Relaxed point defects in BiInS3 (P21/m)

Each is one defect in a periodic cell, named by the atoms that it adds and removes. Nearby atoms may have rearranged, and its site needn't be the most stable one. Unless it was free, the lattice is the bulk crystal's, which may come from another functional.

V in place of one In atom (Bi10In9S30V, charge +2), relaxed in r2SCAN+rVV10:
50
Lattice="-6.5329 7.7746 0.0755 6.8868 0 -9.8574 -6.1791 -3.8873 -9.7064" pbc="T T T"
S -3.172 0.964 -18.086
Bi 1.215 -2.944 -16.137
Bi -5.357 0.981 -16.114
S -1.186 -2.892 -14.77
S -1.078 0.947 -14.849
S 2.206 -1.069 -14.556
S -4.39 -0.917 -14.464
S -4.389 2.906 -14.48
Bi -0.167 2.896 -13.272
Bi -0.216 -0.972 -13.191
Bi -6.788 2.934 -13.118
S -5.679 -2.944 -11.151
S -2.341 -0.939 -11.187
S 0.927 0.945 -11.207
S -2.241 3.131 -11.217
S 0.62 4.861 -11.228
S -2.279 6.583 -11.208
S -5.65 1.001 -11.149
S -8.933 2.919 -11.067
S -5.631 4.85 -11.11
V -1.355 4.861 -10.168
In -1.247 0.929 -9.751
In 5.253 1.013 -9.829
In 1.996 -1.046 -9.67
In -4.51 -0.936 -9.695
In -7.872 0.976 -9.715
In 2.044 2.824 -9.669
In -7.872 4.864 -9.684
In -4.556 2.944 -9.608
In -11.043 2.993 -9.517
S -0.25 3.022 -8.46
S -0.278 6.662 -8.489
S 3.121 0.867 -8.353
S -3.224 4.83 -8.434
S -0.171 -1.008 -8.255
S -3.416 1.028 -8.339
S -6.708 -0.917 -8.236
S -6.699 2.952 -8.165
S -10.026 4.927 -8.165
Bi -5.549 0.924 -6.281
Bi 0.916 1.002 -6.335
Bi -5.437 4.829 -6.263
S -1.49 1.002 -5.063
S -7.853 4.833 -5.08
S -1.563 4.883 -4.996
S -4.646 2.87 -4.616
S -4.698 6.888 -4.629
Bi -0.599 2.97 -3.411
Bi -7.102 6.845 -3.423
S -2.763 2.896 -1.39

V in place of one In atom (Bi10In9S30V, atomic moments summing to 1.8 μB), loosely relaxed in r2SCAN+rVV10:
50
Lattice="-6.5329 7.7746 0.0755 6.8868 0 -9.8574 -6.1791 -3.8873 -9.7064" pbc="T T T"
S -3.101 0.972 -18.073
Bi 1.232 -2.944 -16.155
Bi -5.289 0.966 -16.109
S -1.157 -2.91 -14.794
S -1.128 0.976 -14.796
S 2.185 -1.01 -14.578
S -4.365 -0.975 -14.485
S -4.361 2.924 -14.472
Bi -0.216 -0.96 -13.192
Bi -0.207 2.931 -13.19
Bi -6.76 2.926 -13.125
S -5.654 -2.916 -11.164
S -2.364 -0.947 -11.208
S -5.627 0.982 -11.168
S 0.917 0.957 -11.249
S -5.649 4.849 -11.166
S 0.752 4.858 -11.157
S -8.912 2.916 -11.114
S -2.268 3.052 -11.122
S -2.279 6.667 -11.123
In 5.196 0.96 -9.903
In 2.055 -0.999 -9.761
In -1.301 0.988 -9.823
V -1.278 4.849 -9.795
In -4.511 -0.97 -9.673
In -7.844 0.978 -9.746
In -4.472 2.924 -9.688
In 2.009 2.923 -9.744
In -7.857 4.869 -9.732
In -11.061 2.909 -9.592
S 3.053 0.971 -8.366
S -0.235 3 -8.372
S -3.333 4.852 -8.377
S -0.24 6.715 -8.392
S -6.728 -0.965 -8.262
S -0.165 -0.98 -8.342
S -3.448 0.967 -8.296
S -6.681 2.942 -8.249
S -10.015 4.854 -8.211
Bi 0.896 0.955 -6.362
Bi -5.613 0.961 -6.301
Bi -5.537 4.845 -6.281
S -1.516 0.975 -4.999
S -7.952 4.857 -5
S -1.503 4.861 -5.029
S -4.675 2.898 -4.67
S -4.694 6.844 -4.67
Bi -0.577 2.934 -3.416
Bi -7.116 6.812 -3.33
S -2.736 2.919 -1.424

V in place of one In atom (Bi10In9S30V, charge -2, atomic moments summing to 1.9 μB), loosely relaxed in r2SCAN+rVV10:
50
Lattice="-6.5329 7.7746 0.0755 6.8868 0 -9.8574 -6.1791 -3.8873 -9.7064" pbc="T T T"
S -3.07 0.986 -18.049
Bi 1.237 -2.928 -16.169
Bi -5.297 0.953 -16.142
S -1.153 -2.907 -14.781
S -1.179 0.994 -14.724
S 2.186 -0.968 -14.608
S -4.343 -1.009 -14.541
S -4.357 2.952 -14.483
Bi -0.212 -0.932 -13.165
Bi -0.212 2.944 -13.152
Bi -6.745 2.922 -13.136
S 0.935 0.962 -11.278
S -5.614 -2.897 -11.195
S -2.389 -0.973 -11.215
S -5.609 0.986 -11.178
S -5.641 4.838 -11.224
S 0.825 4.861 -11.151
S -8.917 2.919 -11.128
S -2.286 3.026 -11.116
S -2.303 6.684 -11.124
In 5.215 0.949 -9.922
In 2.043 -0.995 -9.767
In -7.835 0.977 -9.763
In -1.3 0.991 -9.83
In -7.831 4.861 -9.76
In -4.52 -0.972 -9.654
In -4.471 2.919 -9.688
In 2.02 2.937 -9.734
V -1.267 4.856 -9.721
In -11.069 2.897 -9.591
S -6.744 -0.956 -8.256
S -0.2 -1.004 -8.337
S 3.064 0.969 -8.34
S -6.713 2.923 -8.26
S -0.209 2.978 -8.342
S -3.413 4.854 -8.341
S -0.213 6.75 -8.346
S -3.464 0.957 -8.247
S -9.982 4.848 -8.219
Bi 0.889 0.961 -6.423
Bi -5.643 0.971 -6.326
Bi -5.554 4.848 -6.323
S -1.499 4.832 -5.045
S -1.531 0.952 -4.928
S -7.983 4.862 -4.933
S -4.674 2.906 -4.722
S -4.701 6.839 -4.733
Bi -0.555 2.91 -3.422
Bi -7.111 6.796 -3.274
S -2.734 2.934 -1.441

V in place of one In atom (Bi10In9S30V, charge -4, atomic moments summing to 1.9 μB), relaxed in r2SCAN+rVV10:
50
Lattice="-6.5329 7.7746 0.0755 6.8868 0 -9.8574 -6.1791 -3.8873 -9.7064" pbc="T T T"
S -3.061 0.958 -18.003
Bi 1.243 -2.904 -16.177
Bi -5.309 0.979 -16.136
S -1.157 -2.883 -14.762
S 2.202 -0.965 -14.672
S -1.196 0.967 -14.654
S -4.36 -0.985 -14.532
S -4.358 2.979 -14.473
Bi -0.198 2.912 -13.161
Bi -0.232 -0.955 -13.117
Bi -6.752 2.927 -13.104
S -2.417 -0.977 -11.286
S 0.942 0.979 -11.266
S -5.627 -2.92 -11.224
S 4.213 -1.065 -11.22
S -5.623 0.991 -11.208
S -8.929 2.915 -11.172
S -2.315 3.083 -11.168
S -5.644 4.837 -11.209
S 0.844 4.881 -11.159
In -1.33 1.009 -9.858
In 5.214 0.954 -9.926
In -7.845 0.988 -9.763
In -7.859 4.872 -9.776
V -1.268 4.869 -9.752
In 2.039 -0.994 -9.746
In -4.454 2.903 -9.675
In 2.029 2.935 -9.714
In -4.49 -0.997 -9.634
In -11.042 2.879 -9.572
S -0.204 3.016 -8.351
S -3.368 4.852 -8.359
S -0.211 6.741 -8.363
S -6.748 -0.968 -8.251
S -0.193 -1.035 -8.301
S 3.076 0.959 -8.316
S -3.429 0.955 -8.189
S -6.703 2.927 -8.247
S -9.945 4.792 -8.167
Bi -5.621 0.972 -6.378
Bi 0.853 0.973 -6.418
Bi -5.534 4.846 -6.336
S -7.942 4.812 -5.007
S -1.509 4.834 -5.028
S -1.547 0.951 -4.931
S -4.668 2.868 -4.731
S -4.726 6.888 -4.712
Bi -0.561 2.908 -3.395
Bi -7.128 6.784 -3.274
S -2.75 2.944 -1.453

V in place of one In atom (Bi10In9S30V, charge -1, atomic moments summing to 2.5 μB), relaxed in r2SCAN+rVV10:
50
Lattice="-6.5329 7.7746 0.0755 6.8868 0 -9.8574 -6.1791 -3.8873 -9.7064" pbc="T T T"
S -3.083 0.974 -18.05
Bi 1.248 -2.938 -16.161
Bi -5.3 0.948 -16.122
S -1.15 -2.911 -14.814
S -1.148 0.997 -14.779
S 2.184 -0.971 -14.566
S -4.351 -0.984 -14.492
S -4.36 2.911 -14.483
Bi -0.212 -0.945 -13.192
Bi -0.221 2.949 -13.155
Bi -6.754 2.93 -13.14
S 0.921 0.957 -11.274
S -5.626 -2.896 -11.187
S 4.235 -1.06 -11.194
S -2.378 -0.963 -11.207
S -5.635 0.978 -11.175
S -5.654 4.846 -11.215
S 0.82 4.861 -11.163
S -8.906 2.925 -11.131
S -2.288 3.007 -11.117
In 5.212 0.962 -9.913
In 2.048 -0.995 -9.769
In -1.301 0.988 -9.83
In -4.517 -0.978 -9.667
In -7.849 0.98 -9.749
In -4.473 2.921 -9.691
In 2.016 2.932 -9.742
In -7.836 4.867 -9.747
V -1.27 4.857 -9.721
In -11.056 2.895 -9.598
S 3.066 0.973 -8.364
S -0.205 2.954 -8.351
S -0.199 6.775 -8.354
S -6.732 -0.961 -8.256
S -0.189 -0.981 -8.34
S -3.461 0.949 -8.278
S -6.707 2.922 -8.261
S -3.418 4.853 -8.341
S -9.988 4.851 -8.221
Bi 0.895 0.959 -6.384
Bi -5.629 0.974 -6.296
Bi -5.551 4.844 -6.31
S -1.51 0.955 -4.994
S -1.503 4.854 -5.047
S -7.992 4.866 -4.936
S -4.675 2.909 -4.7
S -4.697 6.816 -4.695
Bi -0.568 2.914 -3.431
Bi -7.117 6.794 -3.29
S -2.731 2.928 -1.433

V in place of one In atom (Bi10In9S30V, charge +1, atomic moments summing to 1 μB), relaxed in r2SCAN+rVV10:
50
Lattice="-6.5329 7.7746 0.0755 6.8868 0 -9.8574 -6.1791 -3.8873 -9.7064" pbc="T T T"
S -3.126 0.942 -18.079
Bi 1.231 -2.937 -16.133
Bi -5.302 0.97 -16.108
S -1.174 -2.905 -14.778
S -1.122 0.955 -14.826
S 2.194 -1.044 -14.566
S -4.379 -0.938 -14.464
S -4.361 2.927 -14.468
Bi -0.234 -0.966 -13.189
Bi -0.21 2.906 -13.211
Bi -6.763 2.931 -13.12
S -5.688 -2.918 -11.159
S -2.35 -0.937 -11.185
S -5.64 0.977 -11.159
S 0.907 0.961 -11.227
S 0.675 4.879 -11.188
S -2.292 6.641 -11.238
S -8.92 2.924 -11.098
S -2.259 3.097 -11.109
S -5.646 4.881 -11.124
V -1.386 5.015 -10.008
In 5.233 1.025 -9.862
In -1.286 0.98 -9.772
In -4.504 -0.969 -9.668
In 1.987 -1.041 -9.692
In -7.853 0.987 -9.732
In -4.473 2.911 -9.675
In 2.016 2.872 -9.718
In -7.872 4.864 -9.697
In -11.072 2.894 -9.591
S -0.284 6.662 -8.465
S 3.11 0.883 -8.401
S -0.203 2.974 -8.359
S -3.258 4.829 -8.406
S -0.179 -0.995 -8.27
S -3.436 0.968 -8.292
S -6.717 -0.939 -8.246
S -6.66 2.945 -8.225
S -10.043 4.84 -8.202
Bi 0.908 0.997 -6.365
Bi -5.594 0.953 -6.274
Bi -5.48 4.825 -6.256
S -1.474 0.988 -5.062
S -7.892 4.844 -5.057
S -1.518 4.891 -5.015
S -4.663 2.872 -4.62
S -4.673 6.852 -4.644
Bi -0.598 2.953 -3.417
Bi -7.052 6.814 -3.411
S -2.756 2.926 -1.42

V in place of one In atom (Bi10In9S30V, charge +2), loosely relaxed in HSE06:
50
Lattice="-6.5329 7.7746 0.0755 6.8868 0 -9.8574 -6.1791 -3.8873 -9.7064" pbc="T T T"
S -3.193 0.961 -18.112
Bi 1.189 -2.949 -16.139
Bi -5.386 0.98 -16.13
S -1.046 0.948 -14.818
S -1.157 -2.895 -14.737
S 2.174 -1.071 -14.592
S -4.417 -0.909 -14.497
S -4.423 2.902 -14.513
Bi -0.138 2.906 -13.262
Bi -0.191 -0.975 -13.183
Bi -6.761 2.933 -13.112
S -2.32 -0.938 -11.168
S 0.919 0.947 -11.199
S -2.232 3.147 -11.203
S 0.603 4.86 -11.213
S -2.274 6.558 -11.196
S -5.684 -2.944 -11.144
S -5.66 0.997 -11.132
S -5.639 4.847 -11.099
S -8.924 2.925 -11.041
V -1.356 4.858 -10.182
In 5.266 1.014 -9.819
In 1.982 -1.053 -9.659
In -4.499 -0.933 -9.702
In -1.236 0.922 -9.738
In -7.882 0.976 -9.713
In 2.047 2.81 -9.666
In -7.871 4.868 -9.679
In -4.57 2.957 -9.596
In -11.042 3.002 -9.509
S -0.244 3.019 -8.477
S -3.208 4.834 -8.459
S -0.275 6.662 -8.507
S 3.122 0.855 -8.378
S -3.42 1.038 -8.372
S -6.696 -0.906 -8.254
S -0.179 -1.01 -8.247
S -6.712 2.955 -8.162
S -10.031 4.933 -8.179
Bi -5.578 0.923 -6.291
Bi 0.888 1.004 -6.341
Bi -5.475 4.826 -6.277
S -7.835 4.832 -5.066
S -1.46 0.998 -5.034
S -1.53 4.881 -4.965
S -4.717 6.895 -4.66
S -4.667 2.873 -4.645
Bi -0.569 2.974 -3.407
Bi -7.07 6.842 -3.41
S -2.749 2.888 -1.365

V in place of one In atom (Bi10In9S30V, charge +1, atomic moments summing to 1 μB), loosely relaxed in HSE06:
50
Lattice="-6.5329 7.7746 0.0755 6.8868 0 -9.8574 -6.1791 -3.8873 -9.7064" pbc="T T T"
S -3.143 0.944 -18.099
Bi 1.205 -2.936 -16.138
Bi -5.333 0.965 -16.116
S -1.092 0.954 -14.791
S -1.147 -2.906 -14.741
S 2.16 -1.045 -14.598
S -4.398 -0.93 -14.497
S -4.395 2.926 -14.504
Bi -0.211 -0.967 -13.175
Bi -0.183 2.91 -13.195
Bi -6.736 2.929 -13.114
S -5.694 -2.927 -11.151
S -2.335 -0.943 -11.162
S 0.902 0.961 -11.214
S 0.675 4.877 -11.18
S -2.292 6.622 -11.221
S -5.646 0.976 -11.148
S -8.906 2.926 -11.077
S -2.251 3.096 -11.096
S -5.649 4.875 -11.115
V -1.39 5.02 -10.004
In 5.244 1.028 -9.856
In -1.286 0.982 -9.769
In -4.502 -0.965 -9.674
In 1.973 -1.049 -9.679
In -7.858 0.986 -9.73
In -4.474 2.919 -9.673
In 2.019 2.869 -9.719
In -7.868 4.862 -9.691
In -11.068 2.897 -9.594
S -0.273 6.668 -8.475
S 3.11 0.878 -8.433
S -0.198 2.974 -8.37
S -3.262 4.831 -8.417
S -0.191 -0.987 -8.266
S -6.712 -0.929 -8.258
S -3.446 0.972 -8.318
S -6.663 2.943 -8.232
S -10.05 4.845 -8.223
Bi 0.888 1.004 -6.377
Bi -5.621 0.952 -6.284
Bi -5.516 4.82 -6.273
S -1.436 0.988 -5.041
S -7.871 4.843 -5.027
S -1.494 4.889 -4.984
S -4.69 2.873 -4.655
S -4.698 6.854 -4.68
Bi -0.563 2.956 -3.413
Bi -7.021 6.814 -3.399
S -2.742 2.918 -1.4

V in place of one In atom (Bi10In9S30V, atomic moments summing to 1.8 μB), relaxed in HSE06:
50
Lattice="-6.5329 7.7746 0.0755 6.8868 0 -9.8574 -6.1791 -3.8873 -9.7064" pbc="T T T"
S -3.12 0.969 -18.089
Bi 1.212 -2.94 -16.159
Bi -5.313 0.96 -16.113
S -1.129 -2.909 -14.765
S -1.098 0.974 -14.769
S 2.156 -1.004 -14.607
S -4.388 -0.975 -14.51
S -4.39 2.923 -14.504
Bi -0.19 -0.958 -13.184
Bi -0.183 2.93 -13.176
Bi -6.732 2.93 -13.118
S -5.656 -2.921 -11.153
S -2.349 -0.955 -11.193
S -5.639 0.979 -11.154
S 0.909 0.961 -11.237
S -5.651 4.849 -11.157
S 0.764 4.855 -11.16
S -8.901 2.92 -11.097
S -2.268 3.036 -11.119
S -2.278 6.685 -11.123
In 5.198 0.959 -9.904
In 2.056 -0.999 -9.757
In -1.305 0.987 -9.825
V -1.281 4.853 -9.786
In -4.504 -0.969 -9.676
In -7.853 0.978 -9.743
In -4.474 2.928 -9.687
In 2.014 2.918 -9.744
In -7.856 4.869 -9.729
In -11.056 2.91 -9.59
S 3.055 0.966 -8.386
S -0.226 2.995 -8.379
S -3.356 4.853 -8.379
S -0.227 6.729 -8.392
S -6.72 -0.959 -8.278
S -0.165 -0.975 -8.348
S -3.458 0.972 -8.317
S -6.685 2.937 -8.258
S -10.02 4.857 -8.228
Bi 0.877 0.955 -6.372
Bi -5.641 0.959 -6.312
Bi -5.581 4.84 -6.293
S -1.476 0.971 -4.978
S -7.934 4.855 -4.956
S -1.473 4.86 -5
S -4.706 2.899 -4.707
S -4.727 6.843 -4.704
Bi -0.548 2.934 -3.413
Bi -7.09 6.815 -3.312
S -2.723 2.918 -1.408

V in place of one In atom (Bi10In9S30V, charge -1, atomic moments summing to 2.6 μB), relaxed in HSE06:
50
Lattice="-6.5329 7.7746 0.0755 6.8868 0 -9.8574 -6.1791 -3.8873 -9.7064" pbc="T T T"
S -3.095 0.972 -18.07
Bi 1.222 -2.944 -16.175
Bi -5.327 0.949 -16.135
S -1.115 -2.913 -14.784
S -1.112 1 -14.743
S 2.15 -0.967 -14.592
S -4.384 -0.979 -14.524
S -4.392 2.911 -14.514
Bi -0.183 -0.943 -13.184
Bi -6.728 2.93 -13.13
Bi -0.199 2.957 -13.132
S -5.637 -2.897 -11.165
S -2.358 -0.959 -11.192
S 4.247 -1.042 -11.2
S 0.91 0.945 -11.247
S -5.637 0.978 -11.16
S -5.656 4.845 -11.189
S 0.828 4.861 -11.166
S -8.898 2.922 -11.114
S -2.282 2.987 -11.12
In 5.202 0.953 -9.909
In 2.074 -0.995 -9.77
In -7.851 0.98 -9.75
In -1.311 0.995 -9.83
In -7.849 4.866 -9.75
In -4.507 -0.977 -9.671
In -4.46 2.922 -9.695
In 2.014 2.937 -9.747
V -1.271 4.857 -9.729
In -11.055 2.89 -9.599
S -0.17 -0.972 -8.372
S 3.044 0.983 -8.382
S -0.195 2.948 -8.355
S -0.187 6.787 -8.357
S -6.724 -0.968 -8.277
S -3.478 0.954 -8.297
S -6.697 2.926 -8.286
S -3.443 4.851 -8.337
S -10.006 4.845 -8.238
Bi 0.872 0.954 -6.388
Bi -5.655 0.974 -6.301
Bi -5.591 4.847 -6.319
S -1.471 0.956 -4.965
S -1.469 4.849 -5.014
S -7.978 4.862 -4.889
S -4.713 2.917 -4.731
S -4.728 6.808 -4.726
Bi -0.541 2.917 -3.418
Bi -7.091 6.789 -3.278
S -2.713 2.922 -1.408

V in place of one In atom (Bi10In9S30V, charge -2, atomic moments summing to 1.9 μB), relaxed in HSE06:
50
Lattice="-6.5329 7.7746 0.0755 6.8868 0 -9.8574 -6.1791 -3.8873 -9.7064" pbc="T T T"
S -3.077 0.978 -18.064
Bi 1.216 -2.93 -16.178
Bi -5.317 0.949 -16.165
S -1.118 -2.905 -14.756
S -1.128 0.998 -14.684
S -4.372 -1.004 -14.579
S 2.148 -0.954 -14.634
S -4.395 2.947 -14.515
Bi -0.19 -0.937 -13.15
Bi -6.718 2.933 -13.126
Bi -0.187 2.952 -13.129
S -5.629 -2.908 -11.165
S 4.236 -1.06 -11.212
S -2.378 -0.969 -11.206
S -5.615 0.99 -11.164
S 0.916 0.951 -11.247
S -5.648 4.837 -11.193
S 0.848 4.866 -11.154
S -8.904 2.916 -11.115
S -2.285 2.993 -11.123
In 5.202 0.949 -9.926
In 2.06 -0.995 -9.761
In -7.835 0.978 -9.768
In -1.312 0.99 -9.838
In -7.849 4.862 -9.762
In -4.511 -0.968 -9.656
In -4.466 2.921 -9.691
In 2.023 2.938 -9.733
V -1.268 4.857 -9.734
In -11.055 2.895 -9.584
S -0.194 -0.995 -8.371
S 3.057 0.971 -8.356
S -6.735 -0.962 -8.278
S -3.471 0.967 -8.267
S -6.711 2.93 -8.281
S -0.196 2.967 -8.343
S -3.443 4.851 -8.332
S -0.197 6.768 -8.349
S -9.997 4.854 -8.227
Bi 0.876 0.951 -6.43
Bi -5.664 0.97 -6.344
Bi -5.607 4.857 -6.33
S -1.449 4.822 -5.012
S -1.489 0.951 -4.903
S -7.983 4.852 -4.875
S -4.717 2.911 -4.767
S -4.727 6.829 -4.758
Bi -0.526 2.9 -3.41
Bi -7.086 6.794 -3.261
S -2.725 2.931 -1.422

V in place of one In atom (Bi10In9S30V, charge -4, atomic moments summing to 1.9 μB), relaxed in HSE06:
50
Lattice="-6.5329 7.7746 0.0755 6.8868 0 -9.8574 -6.1791 -3.8873 -9.7064" pbc="T T T"
S -3.049 0.939 -18.038
Bi 1.24 -2.89 -16.194
Bi -5.328 0.981 -16.145
S -1.121 -2.878 -14.696
S 2.18 -0.954 -14.715
S -4.378 -0.981 -14.57
S -1.171 0.964 -14.594
S -4.395 2.998 -14.515
Bi -0.211 -0.956 -13.103
Bi -6.72 2.942 -13.08
Bi -0.189 2.894 -13.136
S -2.427 -0.972 -11.28
S -5.641 -2.944 -11.198
S 4.216 -1.038 -11.235
S -5.61 1.001 -11.191
S 0.911 0.97 -11.212
S -2.334 3.082 -11.177
S -5.654 4.842 -11.177
S 0.849 4.88 -11.16
S -8.932 2.884 -11.146
In 5.207 0.939 -9.933
In -1.364 1.037 -9.881
In -7.822 0.974 -9.782
In -7.875 4.871 -9.792
V -1.274 4.877 -9.756
In 2.057 -0.999 -9.735
In -4.44 2.924 -9.671
In 2.008 2.943 -9.723
In -4.46 -0.988 -9.628
In -11.043 2.866 -9.568
S -0.201 6.752 -8.368
S -6.718 -0.989 -8.3
S -0.175 -1.009 -8.334
S 3.055 0.977 -8.345
S -6.698 2.921 -8.283
S -0.193 3.027 -8.333
S -3.394 4.865 -8.326
S -3.418 0.984 -8.212
S -9.943 4.782 -8.188
Bi -5.635 0.959 -6.401
Bi 0.83 0.959 -6.42
Bi -5.613 4.848 -6.347
S -1.46 4.826 -4.988
S -1.501 0.95 -4.907
S -7.956 4.803 -4.931
S -4.72 2.859 -4.777
S -4.744 6.86 -4.753
Bi -0.517 2.91 -3.391
Bi -7.089 6.778 -3.26
S -2.735 2.921 -1.429
